Relaxed structures: Fm-3m Cu(100) on R-3c GaF3(01-12)

4 cells of Cu(100) on 1 of GaF3(01-12), with [01-1] along [2-1-10]; the film is strained by +3.1% and −4.3% in the plane and +0.7% along its normal. The learned potential PET-MAD placed the film on the substrate, for up to three pairs of terminations. DFT then relaxed up to 6 Å on each side of the interface, with the rest of the substrate held and the rest of the film rigid, and the same atoms of each slab alone.

The interface (28 Cu, 36 F and 12 Ga atoms), relaxed in r2SCAN+rVV10:
76
Lattice="4.8291 0 0 0 5.2051 0 0 0 48" pbc="T T F"
F 1.796 4.509 7.201
F 3.488 2.786 8.418
F 4.035 0.238 8.476
Ga 2.459 4.38 8.81
Ga 4.826 1.753 9.148
F 1.561 0.807 9.414
F 0.973 3.287 9.425
F 3.027 4.224 10.674
F 4.108 1.61 10.833
F 1.517 2.462 12.039
F 0.891 5.069 12.034
Ga 2.425 4.059 12.479
Ga 0.007 1.45 12.556
F 3.293 0.453 12.997
F 3.95 3.056 12.997
F 0.657 1.268 14.282
F 1.757 3.871 14.282
F 3.293 2.083 15.567
F 3.95 4.686 15.567
Ga 0 1.087 16.047
Ga 2.415 3.69 16.047
F 1.536 0.091 16.528
F 0.879 2.693 16.528
F 4.172 0.906 17.813
F 3.072 3.508 17.813
F 1.536 1.721 19.098
F 0.879 4.324 19.098
Ga 0 0.725 19.579
Ga 2.415 3.327 19.579
F 3.95 2.331 20.06
F 3.293 4.934 20.06
F 0.657 0.543 21.345
F 1.757 3.146 21.345
F 3.293 1.359 22.63
F 3.95 3.961 22.63
Ga 4.824 0.359 23.12
Ga 2.413 2.964 23.093
F 0.888 1.957 23.585
F 1.523 4.556 23.593
F 4.177 0.181 24.903
F 3.075 2.794 24.856
F 1.474 1.046 26.184
F 0.819 3.562 26.215
Ga 2.393 2.62 26.587
Ga 4.782 0 26.699
F 3.825 1.589 27.201
F 3.222 4.188 27.172
F 0.659 5.071 28.361
Cu 0.587 1.289 30.181
Cu 2.994 1.293 30.209
Cu 0.582 3.793 30.176
Cu 2.992 3.836 30.209
Cu 1.786 5.157 31.933
Cu 4.204 5.157 31.923
Cu 1.782 2.556 31.952
Cu 4.209 2.556 31.952
Cu 0.58 1.246 33.741
Cu 2.994 1.253 33.737
Cu 0.58 3.863 33.742
Cu 2.994 3.857 33.739
Cu 1.787 2.555 35.522
Cu 4.202 2.555 35.522
Cu 1.787 5.157 35.522
Cu 4.202 5.157 35.522
Cu 0.58 1.255 37.29
Cu 2.995 1.255 37.29
Cu 0.58 3.857 37.29
Cu 2.995 3.857 37.29
Cu 1.787 2.553 39.078
Cu 4.201 2.553 39.078
Cu 1.787 5.156 39.078
Cu 4.201 5.156 39.078
Cu 0.581 1.252 40.81
Cu 2.995 1.252 40.81
Cu 0.581 3.855 40.81
Cu 2.995 3.855 40.81

The slab of R-3c GaF3(01-12) alone (36 F and 12 Ga atoms), relaxed in r2SCAN+rVV10:
48
Lattice="4.8291 0 0 0 5.2051 0 0 0 34.56" pbc="T T F"
F 1.796 4.509 6.668
F 4.035 0.238 7.943
F 3.488 2.786 7.885
Ga 2.459 4.38 8.277
Ga 4.826 1.753 8.615
F 1.561 0.807 8.881
F 0.973 3.287 8.892
F 3.027 4.224 10.141
F 4.108 1.61 10.3
F 1.517 2.462 11.506
F 0.891 5.069 11.501
Ga 2.425 4.059 11.946
Ga 0.007 1.45 12.023
F 3.293 0.453 12.463
F 3.95 3.056 12.463
F 0.657 1.268 13.748
F 1.757 3.871 13.748
F 3.293 2.083 15.034
F 3.95 4.686 15.034
Ga 0 1.087 15.514
Ga 2.415 3.69 15.514
F 1.536 0.091 15.995
F 0.879 2.693 15.995
F 4.172 0.906 17.28
F 3.072 3.508 17.28
F 1.536 1.721 18.565
F 0.879 4.324 18.565
Ga 0 0.725 19.046
Ga 2.415 3.327 19.046
F 3.95 2.331 19.527
F 3.293 4.934 19.527
F 0.657 0.543 20.812
F 1.757 3.146 20.812
F 3.293 1.359 22.097
F 3.95 3.961 22.097
Ga 2.408 2.965 22.537
Ga 4.819 0.356 22.614
F 0.895 1.955 23.053
F 1.526 4.553 23.059
F 3.135 2.802 24.26
F 4.218 0.19 24.421
F 1.444 1.129 25.67
F 0.854 3.606 25.673
Ga 2.42 2.665 25.948
Ga 4.789 0.035 26.281
F 3.206 4.181 26.614
F 3.757 1.63 26.674
F 0.615 5.1 27.892

The strained slab of Fm-3m Cu(100) alone (28 Cu atoms), relaxed in r2SCAN+rVV10:
28
Lattice="4.8291 0 0 0 5.2051 0 0 0 24" pbc="T T F"
Cu 0.569 1.247 6.713
Cu 2.983 1.26 6.711
Cu 0.571 3.848 6.714
Cu 2.985 3.861 6.712
Cu 1.776 2.554 8.449
Cu 4.19 2.554 8.449
Cu 1.776 5.156 8.447
Cu 4.191 5.156 8.445
Cu 0.569 1.253 10.235
Cu 2.983 1.251 10.235
Cu 0.569 3.857 10.235
Cu 2.982 3.857 10.235
Cu 1.776 2.554 12.001
Cu 4.191 2.554 12.001
Cu 1.776 5.157 12.001
Cu 4.191 5.157 12.001
Cu 0.569 1.254 13.769
Cu 2.984 1.254 13.769
Cu 0.569 3.857 13.769
Cu 2.984 3.857 13.769
Cu 1.776 2.553 15.557
Cu 4.19 2.553 15.557
Cu 1.776 5.155 15.557
Cu 4.19 5.155 15.557
Cu 0.57 1.252 17.288
Cu 2.984 1.252 17.288
Cu 0.57 3.854 17.288
Cu 2.984 3.854 17.288
